Relaxed structures from a DFT study of COOH adsorbed on Mo(110) precovered with 10.7 O per nm²

They can include metastable forms and reference structures, such as a clean host or a free molecule. Learned potentials proposed many of the starting structures, and made any amorphous part.

A slab (CHMo64O14), relaxed in rev-vdW-DF2 with the first 32 atoms held:
80
Lattice="10.9074 0 0 -3.6358 10.2836 0 0 0 22.5" pbc="T T F"
Mo 0 0 6
Mo 2.727 0 6
Mo 5.454 0 6
Mo 8.181 0 6
Mo -0.909 2.571 6
Mo 1.818 2.571 6
Mo 4.545 2.571 6
Mo 7.272 2.571 6
Mo -1.818 5.142 6
Mo 0.909 5.142 6
Mo 3.636 5.142 6
Mo 6.363 5.142 6
Mo -2.727 7.713 6
Mo 0 7.713 6
Mo 2.727 7.713 6
Mo 5.454 7.713 6
Mo 0.909 1.285 8.226
Mo 3.636 1.285 8.226
Mo 6.363 1.285 8.226
Mo 9.089 1.285 8.226
Mo 0 3.856 8.226
Mo 2.727 3.856 8.226
Mo 5.454 3.856 8.226
Mo 8.181 3.856 8.226
Mo -0.909 6.427 8.226
Mo 1.818 6.427 8.226
Mo 4.545 6.427 8.226
Mo 7.272 6.427 8.226
Mo -1.818 8.998 8.226
Mo 0.909 8.998 8.226
Mo 3.636 8.998 8.226
Mo 6.363 8.998 8.226
Mo 5.515 0.004 10.449
Mo 7.271 2.554 10.424
Mo 3.604 5.117 10.421
Mo 6.358 5.109 10.431
Mo 2.784 0.001 10.47
Mo -0.898 2.585 10.485
Mo 1.815 2.571 10.461
Mo 4.55 2.559 10.473
Mo 9.059 5.138 10.451
Mo 0.871 5.16 10.522
Mo -2.693 7.687 10.467
Mo 0.031 7.698 10.481
Mo 2.754 7.692 10.524
Mo 5.498 7.671 10.472
Mo -3.564 10.27 10.467
Mo 4.627 10.266 10.488
Mo 4.444 6.175 12.622
Mo 6.505 1.232 12.702
Mo 9.199 1.159 12.66
Mo 0.992 1.292 12.742
Mo 3.728 1.268 12.734
Mo 5.407 3.75 12.661
Mo 2.658 3.818 12.681
Mo 8.102 3.784 12.696
Mo -0.055 3.875 12.655
Mo 7.011 6.318 12.693
Mo -1.167 6.351 12.698
Mo -1.449 9.019 12.677
Mo 6.766 8.965 12.706
Mo 1.266 9.135 12.681
Mo 3.998 8.915 12.753
Mo 1.539 6.544 12.9
O 0.051 7.693 13.694
O 5.466 7.652 13.694
O 8.194 7.659 13.701
O 2.951 5.52 13.814
O 2.341 0.336 13.921
O 7.841 0.298 13.897
O 10.515 0.306 13.91
O 5.089 0.403 13.945
O 6.721 2.875 13.903
O 1.205 2.957 13.91
O 4.017 2.95 13.886
O 2.534 8.13 13.874
C 9.197 4.13 14.496
O -0.759 5.048 14.451
O 9.022 3.546 15.673
H -1.255 3.932 16.324

A slab (CHMo64O14), relaxed in rev-vdW-DF2 with the first 32 atoms held:
80
Lattice="10.9074 0 0 -3.6358 10.2836 0 0 0 22.5" pbc="T T F"
Mo 0 0 6
Mo 2.727 0 6
Mo 5.454 0 6
Mo 8.181 0 6
Mo -0.909 2.571 6
Mo 1.818 2.571 6
Mo 4.545 2.571 6
Mo 7.272 2.571 6
Mo -1.818 5.142 6
Mo 0.909 5.142 6
Mo 3.636 5.142 6
Mo 6.363 5.142 6
Mo -2.727 7.713 6
Mo 0 7.713 6
Mo 2.727 7.713 6
Mo 5.454 7.713 6
Mo 0.909 1.285 8.226
Mo 3.636 1.285 8.226
Mo 6.363 1.285 8.226
Mo 9.089 1.285 8.226
Mo 0 3.856 8.226
Mo 2.727 3.856 8.226
Mo 5.454 3.856 8.226
Mo 8.181 3.856 8.226
Mo -0.909 6.427 8.226
Mo 1.818 6.427 8.226
Mo 4.545 6.427 8.226
Mo 7.272 6.427 8.226
Mo -1.818 8.998 8.226
Mo 0.909 8.998 8.226
Mo 3.636 8.998 8.226
Mo 6.363 8.998 8.226
Mo 8.19 0.001 10.438
Mo 3.664 5.113 10.443
Mo 2.741 7.692 10.433
Mo 4.588 2.541 10.482
Mo -0.895 2.565 10.453
Mo 1.835 2.558 10.485
Mo 7.295 2.553 10.497
Mo -1.812 5.14 10.488
Mo 0.91 5.136 10.458
Mo 6.396 5.12 10.472
Mo -2.698 7.692 10.462
Mo 0.025 7.699 10.497
Mo 5.485 7.697 10.454
Mo -0.857 10.245 10.492
Mo -3.611 10.274 10.455
Mo 1.854 10.251 10.499
Mo 4.556 6.382 12.612
Mo 3.796 8.941 12.641
Mo 6.455 8.991 12.562
Mo 3.79 1.191 12.724
Mo 9.244 1.244 12.715
Mo 1.027 1.252 12.659
Mo 2.786 3.734 12.653
Mo 0.066 3.808 12.722
Mo 5.494 3.819 12.747
Mo 8.267 3.806 12.732
Mo 1.894 6.264 12.654
Mo -0.861 6.358 12.742
Mo 7.283 6.398 12.741
Mo -1.758 8.975 12.744
Mo 6.511 1.233 12.754
Mo 1.058 8.868 12.777
O 7.95 0.187 13.88
O 2.292 0.329 13.885
O 5.096 0.255 13.894
O 9.607 2.832 13.91
O 1.4 2.853 13.868
O 4.072 2.886 13.896
O 6.846 2.876 13.91
O 0.53 5.433 13.903
O 5.807 5.506 13.925
O 8.606 5.465 13.914
O -0.412 8.028 13.896
O 7.634 8.124 13.871
C 3.509 7.146 14.319
O 2.413 7.924 14.259
H 4.677 6.328 15.536
O 3.876 6.904 15.572

A slab (CHMo64O14), relaxed in rev-vdW-DF2 with the first 32 atoms held:
80
Lattice="10.9074 0 0 -3.6358 10.2836 0 0 0 22.5" pbc="T T F"
Mo 0 0 6
Mo 2.727 0 6
Mo 5.454 0 6
Mo 8.181 0 6
Mo -0.909 2.571 6
Mo 1.818 2.571 6
Mo 4.545 2.571 6
Mo 7.272 2.571 6
Mo -1.818 5.142 6
Mo 0.909 5.142 6
Mo 3.636 5.142 6
Mo 6.363 5.142 6
Mo -2.727 7.713 6
Mo 0 7.713 6
Mo 2.727 7.713 6
Mo 5.454 7.713 6
Mo 0.909 1.285 8.226
Mo 3.636 1.285 8.226
Mo 6.363 1.285 8.226
Mo 9.089 1.285 8.226
Mo 0 3.856 8.226
Mo 2.727 3.856 8.226
Mo 5.454 3.856 8.226
Mo 8.181 3.856 8.226
Mo -0.909 6.427 8.226
Mo 1.818 6.427 8.226
Mo 4.545 6.427 8.226
Mo 7.272 6.427 8.226
Mo -1.818 8.998 8.226
Mo 0.909 8.998 8.226
Mo 3.636 8.998 8.226
Mo 6.363 8.998 8.226
Mo 7.249 2.561 10.43
Mo 10.001 2.552 10.439
Mo 9.093 5.124 10.444
Mo 5.508 7.724 10.447
Mo 1.827 2.551 10.461
Mo 4.535 2.588 10.533
Mo 0.949 5.103 10.453
Mo 3.699 5.12 10.457
Mo 6.394 5.117 10.472
Mo -2.684 7.683 10.494
Mo 0.034 7.686 10.472
Mo 2.769 7.69 10.493
Mo -3.617 10.277 10.463
Mo -0.902 10.265 10.479
Mo 1.811 10.274 10.475
Mo 4.556 10.274 10.476
Mo 8.105 3.717 12.62
Mo -0.096 3.835 12.604
Mo 2.07 6.333 12.619
Mo -0.624 6.44 12.648
Mo 0.867 1.229 12.732
Mo 3.627 1.166 12.743
Mo 6.352 1.214 12.673
Mo 9.075 1.185 12.653
Mo 2.547 3.679 12.738
Mo 7.464 6.382 12.712
Mo 4.933 6.555 12.662
Mo 1.042 8.922 12.738
Mo -1.69 8.962 12.737
Mo 3.731 8.976 12.747
Mo 6.523 8.983 12.719
Mo 5.177 3.986 12.947
O 3.657 5.255 13.65
O 6.625 2.958 13.784
O 2.201 0.289 13.934
O 4.976 0.271 13.914
O 7.701 0.368 13.891
O 10.361 0.359 13.931
O 2.381 7.912 13.866
O -0.351 7.962 13.916
O 7.807 7.975 13.89
O 5.108 8.095 13.935
O 3.868 2.766 13.96
O 1.099 2.911 13.961
O 8.553 5.306 14.219
C -1.217 4.593 14.28
H -0.082 3.739 15.508
O -0.889 4.307 15.538

A slab (CHMo64O14), relaxed in rev-vdW-DF2 with the first 32 atoms held:
80
Lattice="10.9074 0 0 -3.6358 10.2836 0 0 0 22.5" pbc="T T F"
Mo 0 0 6
Mo 2.727 0 6
Mo 5.454 0 6
Mo 8.181 0 6
Mo -0.909 2.571 6
Mo 1.818 2.571 6
Mo 4.545 2.571 6
Mo 7.272 2.571 6
Mo -1.818 5.142 6
Mo 0.909 5.142 6
Mo 3.636 5.142 6
Mo 6.363 5.142 6
Mo -2.727 7.713 6
Mo 0 7.713 6
Mo 2.727 7.713 6
Mo 5.454 7.713 6
Mo 0.909 1.285 8.226
Mo 3.636 1.285 8.226
Mo 6.363 1.285 8.226
Mo 9.089 1.285 8.226
Mo 0 3.856 8.226
Mo 2.727 3.856 8.226
Mo 5.454 3.856 8.226
Mo 8.181 3.856 8.226
Mo -0.909 6.427 8.226
Mo 1.818 6.427 8.226
Mo 4.545 6.427 8.226
Mo 7.272 6.427 8.226
Mo -1.818 8.998 8.226
Mo 0.909 8.998 8.226
Mo 3.636 8.998 8.226
Mo 6.363 8.998 8.226
Mo 3.666 5.119 10.444
Mo 2.752 7.696 10.439
Mo 4.567 10.281 10.441
Mo 1.843 2.549 10.488
Mo 4.571 2.549 10.46
Mo -0.892 2.565 10.475
Mo 7.277 2.566 10.489
Mo -1.814 5.137 10.489
Mo 0.917 5.133 10.467
Mo 6.383 5.129 10.464
Mo -2.698 7.694 10.471
Mo 0.044 7.695 10.505
Mo 5.477 7.699 10.457
Mo -3.614 10.273 10.48
Mo -0.854 10.251 10.488
Mo 1.861 10.255 10.463
Mo 2.767 3.708 12.645
Mo 4.536 6.433 12.61
Mo 6.504 9.024 12.646
Mo 3.809 1.12 12.736
Mo 1.037 1.189 12.73
Mo 6.479 1.295 12.66
Mo 9.195 1.274 12.723
Mo 0.051 3.751 12.738
Mo 8.24 3.831 12.736
Mo 5.451 3.859 12.739
Mo 1.87 6.17 12.656
Mo -0.869 6.31 12.741
Mo 7.271 6.428 12.749
Mo -1.698 8.908 12.727
Mo 1.06 8.874 12.7
Mo 3.767 9.036 12.663
O 2.392 0.252 13.903
O 7.748 0.327 13.885
O 10.496 0.322 13.898
O 1.41 2.838 13.892
O 4.079 2.807 13.865
O 6.786 2.898 13.883
O 9.553 2.89 13.934
O 0.504 5.393 13.917
O 5.784 5.543 13.921
O 8.597 5.477 13.923
O -0.332 7.99 13.862
O 7.719 8.074 13.897
O 2.417 8.098 14.215
C 3.445 7.229 14.291
H 4.556 6.375 15.546
O 3.775 6.978 15.555

A slab (CHMo64O14), relaxed in rev-vdW-DF2 with the first 32 atoms held:
80
Lattice="10.9074 0 0 -3.6358 10.2836 0 0 0 22.5" pbc="T T F"
Mo 0 0 6
Mo 2.727 0 6
Mo 5.454 0 6
Mo 8.181 0 6
Mo -0.909 2.571 6
Mo 1.818 2.571 6
Mo 4.545 2.571 6
Mo 7.272 2.571 6
Mo -1.818 5.142 6
Mo 0.909 5.142 6
Mo 3.636 5.142 6
Mo 6.363 5.142 6
Mo -2.727 7.713 6
Mo 0 7.713 6
Mo 2.727 7.713 6
Mo 5.454 7.713 6
Mo 0.909 1.285 8.226
Mo 3.636 1.285 8.226
Mo 6.363 1.285 8.226
Mo 9.089 1.285 8.226
Mo 0 3.856 8.226
Mo 2.727 3.856 8.226
Mo 5.454 3.856 8.226
Mo 8.181 3.856 8.226
Mo -0.909 6.427 8.226
Mo 1.818 6.427 8.226
Mo 4.545 6.427 8.226
Mo 7.272 6.427 8.226
Mo -1.818 8.998 8.226
Mo 0.909 8.998 8.226
Mo 3.636 8.998 8.226
Mo 6.363 8.998 8.226
Mo -0.83 2.583 10.418
Mo 7.315 2.572 10.436
Mo 9.081 5.136 10.418
Mo -0.062 7.723 10.433
Mo -0.868 10.282 10.446
Mo 1.829 10.275 10.447
Mo 1.897 2.568 10.454
Mo 4.606 2.57 10.473
Mo 3.655 5.128 10.451
Mo 6.378 5.135 10.482
Mo 0.921 5.153 10.475
Mo 2.677 7.714 10.502
Mo 5.441 7.713 10.547
Mo 8.143 7.707 10.495
Mo -3.582 10.254 10.49
Mo 4.573 10.265 10.496
Mo 6.72 1.34 12.649
Mo 9.446 1.274 12.57
Mo 0.037 3.805 12.621
Mo 1.741 6.413 12.623
Mo 1.266 1.337 12.692
Mo 3.948 1.284 12.66
Mo 2.826 3.844 12.727
Mo 5.563 3.792 12.746
Mo 8.317 3.767 12.69
Mo -0.929 6.343 12.655
Mo 4.479 6.307 12.699
Mo 7.277 6.254 12.739
Mo 0.555 8.902 12.671
Mo -2.304 8.929 12.817
Mo 3.21 8.993 12.825
Mo 5.891 8.965 12.946
O 8.171 0.145 13.715
O 10.798 0.159 13.707
O -0.98 10.194 13.666
O 1.814 10.243 13.672
O 4.163 2.884 13.925
O 6.984 2.882 13.938
O 1.356 2.973 13.926
O 5.83 5.444 13.917
O 2.973 5.53 13.904
O 0.378 7.272 13.896
O 4.478 7.921 13.93
O 7.312 7.898 13.91
C -1.034 4.591 14.315
O 8.749 5.356 14.27
H 0.216 3.889 15.527
O -0.603 4.435 15.564

A slab (Mo64O12), relaxed in rev-vdW-DF2 with the first 32 atoms held:
76
Lattice="10.9074 0 0 -3.6358 10.2836 0 0 0 22.5" pbc="T T F"
Mo 0 0 6
Mo 2.727 0 6
Mo 5.454 0 6
Mo 8.181 0 6
Mo -0.909 2.571 6
Mo 1.818 2.571 6
Mo 4.545 2.571 6
Mo 7.272 2.571 6
Mo -1.818 5.142 6
Mo 0.909 5.142 6
Mo 3.636 5.142 6
Mo 6.363 5.142 6
Mo -2.727 7.713 6
Mo 0 7.713 6
Mo 2.727 7.713 6
Mo 5.454 7.713 6
Mo 0.909 1.285 8.226
Mo 3.636 1.285 8.226
Mo 6.363 1.285 8.226
Mo 9.089 1.285 8.226
Mo 0 3.856 8.226
Mo 2.727 3.856 8.226
Mo 5.454 3.856 8.226
Mo 8.181 3.856 8.226
Mo -0.909 6.427 8.226
Mo 1.818 6.427 8.226
Mo 4.545 6.427 8.226
Mo 7.272 6.427 8.226
Mo -1.818 8.998 8.226
Mo 0.909 8.998 8.226
Mo 3.636 8.998 8.226
Mo 6.363 8.998 8.226
Mo 2.733 7.687 10.406
Mo 4.551 10.271 10.446
Mo 4.597 2.541 10.494
Mo -0.894 2.572 10.459
Mo 1.843 2.561 10.485
Mo 7.3 2.552 10.495
Mo -1.812 5.143 10.488
Mo 0.922 5.138 10.467
Mo 3.668 5.124 10.456
Mo 6.399 5.119 10.47
Mo -2.704 7.693 10.472
Mo 0.014 7.698 10.477
Mo 5.468 7.697 10.47
Mo -3.617 10.269 10.46
Mo -0.862 10.253 10.495
Mo 1.854 10.252 10.483
Mo 1.897 6.307 12.641
Mo 4.53 6.395 12.583
Mo 6.419 9.005 12.576
Mo 3.808 1.188 12.732
Mo 1.034 1.264 12.658
Mo 9.27 1.287 12.7
Mo 2.791 3.742 12.665
Mo 0.069 3.814 12.723
Mo 8.265 3.822 12.736
Mo -0.856 6.367 12.736
Mo 1.048 8.836 12.703
Mo 3.715 8.897 12.654
Mo -1.789 8.984 12.748
Mo 6.532 1.221 12.757
Mo 5.489 3.814 12.753
Mo 7.273 6.431 12.752
O 8.066 0.066 13.826
O 5.14 0.202 13.866
O 2.3 0.334 13.879
O 1.403 2.859 13.873
O 4.082 2.874 13.902
O 6.849 2.86 13.905
O 9.604 2.855 13.924
O 0.565 5.459 13.885
O 5.777 5.525 13.866
O 8.602 5.484 13.909
O -0.399 8.028 13.876
O 7.623 8.134 13.889
